Relaxed structures: P-3m1 SrMg2Bi2(10-11) on I-42d CuBS2(103)

1 cell of SrMg2Bi2(10-11) on 1 of CuBS2(103), with [1-210] along [010]; the film is strained by +3.7% and −2.7% in the plane and −0.1% along its normal. The learned potential PET-MAD placed the film on the substrate, for up to three pairs of terminations. DFT then relaxed up to 6 Å on each side of the interface, with the rest of the substrate held and the rest of the film rigid, and the same atoms of each slab alone.

The interface (14 B, 12 Bi, 14 Cu, 12 Mg, 28 S and 6 Sr atoms), relaxed in r2SCAN+rVV10:
86
Lattice="4.9743 0 0 -2.4872 8.7166 0 0 0 53.76" pbc="T T F"
S 1.217 3.011 7.171
S 0.95 0.048 7.974
B 0.415 1.846 8.182
Cu 2.372 3.895 8.897
S -1.256 5.816 8.883
B 2.723 7.382 9.001
S 4.021 2.274 9.415
Cu 2.428 0.672 9.657
S 1.145 7.501 9.892
B -0.013 5.953 10.365
S 1.003 4.37 10.665
B -0.03 2.75 11.028
S 1.23 1.325 11.461
Cu 2.493 8.133 11.592
S -0.981 6.484 11.973
Cu 2.47 4.859 12.293
S 3.721 2.995 12.493
B 2.487 1.566 12.929
S 0.981 8.635 13.25
B 0 6.988 13.572
S 1.244 5.566 14.029
Cu 0 3.695 14.215
S 1.507 2.048 14.536
Cu 0 0.401 14.857
S -1.244 7.245 15.043
B 2.487 5.824 15.5
S 3.468 4.177 15.822
B 2.487 2.53 16.143
S 3.731 1.108 16.601
Cu 0 7.953 16.786
S 1.507 6.306 17.108
Cu 0 4.659 17.429
S 1.244 2.787 17.614
B 0 1.365 18.072
S -1.506 8.435 18.393
B 2.487 6.788 18.715
S -1.244 5.366 19.172
Cu 2.487 3.494 19.358
S 3.999 1.862 19.7
Cu 2.506 0.208 19.983
S 1.25 7.047 20.186
B 0.001 5.614 20.608
S 0.997 3.984 20.988
B 0.002 2.343 21.339
S 1.255 0.898 21.716
Cu 2.45 7.772 21.978
S -0.934 6.16 22.221
Cu 2.532 4.448 22.622
S 3.751 2.587 22.86
B 2.434 1.162 23.224
B 0.434 6.564 23.423
S 1.047 8.268 23.656
S 1.227 5.225 24.317
Cu 0.09 3.24 24.684
S 1.567 1.537 24.838
Cu 4.87 0.146 25.394
Mg 1.901 5.507 26.696
Bi -0.623 4.024 27.283
Sr 1.934 1.723 27.656
Bi 1.945 8.117 27.878
Mg -0.554 6.663 28.638
Mg -0.561 3.607 30.198
Bi 1.932 2.183 30.994
Sr 1.947 8.564 31.267
Bi -0.54 6.225 31.561
Mg 1.947 4.777 32.328
Mg 1.95 1.765 33.868
Bi 4.436 0.317 34.635
Sr -0.539 6.693 34.936
Bi 1.947 4.352 35.237
Mg -0.54 2.905 36.003
Mg 1.95 8.608 37.544
Bi -0.539 7.161 38.31
Sr 1.948 4.82 38.611
Bi -0.54 2.479 38.912
Mg 1.947 1.032 39.679
Mg -0.537 6.736 41.219
Bi 1.949 5.288 41.986
Sr -0.539 2.947 42.287
Bi 1.947 0.586 42.598
Mg 1.95 7.851 43.418
Mg 1.957 4.812 44.883
Bi -0.533 3.412 45.722
Sr 1.956 1.137 45.924
Bi 1.956 7.495 46.365
Mg -0.532 6.064 46.591

The strained slab of P-3m1 SrMg2Bi2(10-11) alone (12 Bi, 12 Mg and 6 Sr atoms), relaxed in r2SCAN+rVV10:
30
Lattice="4.9743 0 0 -2.4872 8.7166 0 0 0 33.6" pbc="T T F"
Mg 1.936 5.456 6.977
Bi -0.551 4.018 7.213
Sr 1.938 1.685 7.678
Bi 1.939 8.125 7.804
Mg -0.549 6.715 8.697
Mg -0.555 3.664 10.177
Bi 1.932 2.216 10.979
Sr 1.934 8.569 11.254
Bi -0.555 6.247 11.587
Mg 1.932 4.8 12.353
Mg 1.935 1.787 13.894
Bi 4.421 0.339 14.66
Sr -0.554 6.715 14.961
Bi 1.932 4.374 15.262
Mg -0.555 2.927 16.029
Mg 1.935 8.631 17.57
Bi -0.553 7.183 18.336
Sr 1.933 4.842 18.637
Bi -0.555 2.501 18.938
Mg 1.932 1.054 19.704
Mg -0.552 6.758 21.245
Bi 1.934 5.31 22.011
Sr -0.554 2.969 22.312
Bi 1.932 0.608 22.624
Mg 1.935 7.873 23.444
Mg 1.942 4.835 24.908
Bi -0.548 3.434 25.747
Sr 1.941 1.159 25.95
Bi 1.941 7.517 26.391
Mg -0.547 6.086 26.617

The interface (14 B, 12 Bi, 14 Cu, 12 Mg, 28 S and 6 Sr atoms), relaxed in r2SCAN+rVV10:
86
Lattice="4.9743 0 0 -2.4872 8.7166 0 0 0 51.84" pbc="T T F"
S 4.238 2.292 6.551
Cu 2.61 3.634 6.794
S 1.152 7.346 6.934
Cu 2.886 0.681 7.309
S 0.986 4.412 7.93
B 0.377 6.157 7.991
B -0.042 2.713 8.257
S 1.232 1.282 8.718
Cu 2.366 8.104 8.749
S -0.96 6.516 9.258
Cu 2.5 4.856 9.55
S 3.738 2.974 9.777
B 2.47 1.548 10.202
S 0.994 8.628 10.523
B -0.002 7.001 10.883
S 1.248 5.566 11.314
Cu 0.002 3.692 11.509
S 1.507 2.048 11.823
Cu 0 0.401 12.144
S -1.244 7.245 12.33
B 2.487 5.824 12.787
S 3.468 4.177 13.109
B 2.487 2.53 13.43
S 3.731 1.108 13.887
Cu 0 7.953 14.073
S 1.507 6.306 14.395
Cu 0 4.659 14.716
S 1.244 2.787 14.901
B 0 1.365 15.359
S -1.506 8.435 15.68
B 2.487 6.788 16.002
S -1.244 5.366 16.459
Cu 2.487 3.494 16.645
S 3.994 1.847 16.966
Cu 2.487 0.2 17.287
S 1.244 7.045 17.473
B 0 5.623 17.93
S 0.981 3.976 18.252
B -0.002 2.332 18.561
S 1.223 0.883 18.987
Cu 2.481 7.727 19.23
S -0.978 6.101 19.571
Cu 2.463 4.478 19.894
S 3.714 2.582 20.015
B 2.465 1.142 20.423
S 0.981 8.235 20.827
B 0.002 6.605 21.194
S 1.232 5.177 21.662
Cu -0.055 3.317 21.802
S 1.51 1.681 22.01
Cu -2.465 8.698 22.458
S -1.251 6.838 22.711
B 2.454 5.436 23.137
B 2.899 2.082 23.182
S 3.471 3.808 23.454
S 3.753 0.836 24.128
Mg -0.517 7.627 25.042
Bi 1.714 5.812 25.562
Sr -0.755 3.208 26.236
Bi 1.672 1.045 26.876
Mg 1.73 8.34 27.398
Mg 1.78 5.161 28.909
Bi -0.721 3.747 29.637
Sr 1.74 1.373 30.069
Bi 1.741 7.731 30.299
Mg -0.747 6.284 31.066
Mg -0.744 3.271 32.606
Bi 1.742 1.823 33.373
Sr 1.741 8.199 33.673
Bi -0.746 5.858 33.975
Mg 1.74 4.411 34.741
Mg 1.743 1.398 36.282
Bi 1.742 8.667 37.048
Sr -0.746 6.326 37.349
Bi 1.741 3.985 37.65
Mg 4.228 2.538 38.416
Mg 1.743 8.242 39.957
Bi -0.745 6.794 40.724
Sr 1.741 4.453 41.025
Bi 4.228 2.092 41.336
Mg 1.743 0.64 42.156
Mg -0.737 6.319 43.62
Bi 1.747 4.918 44.46
Sr -0.738 2.643 44.662
Bi 1.749 0.284 45.103
Mg 1.748 7.57 45.329
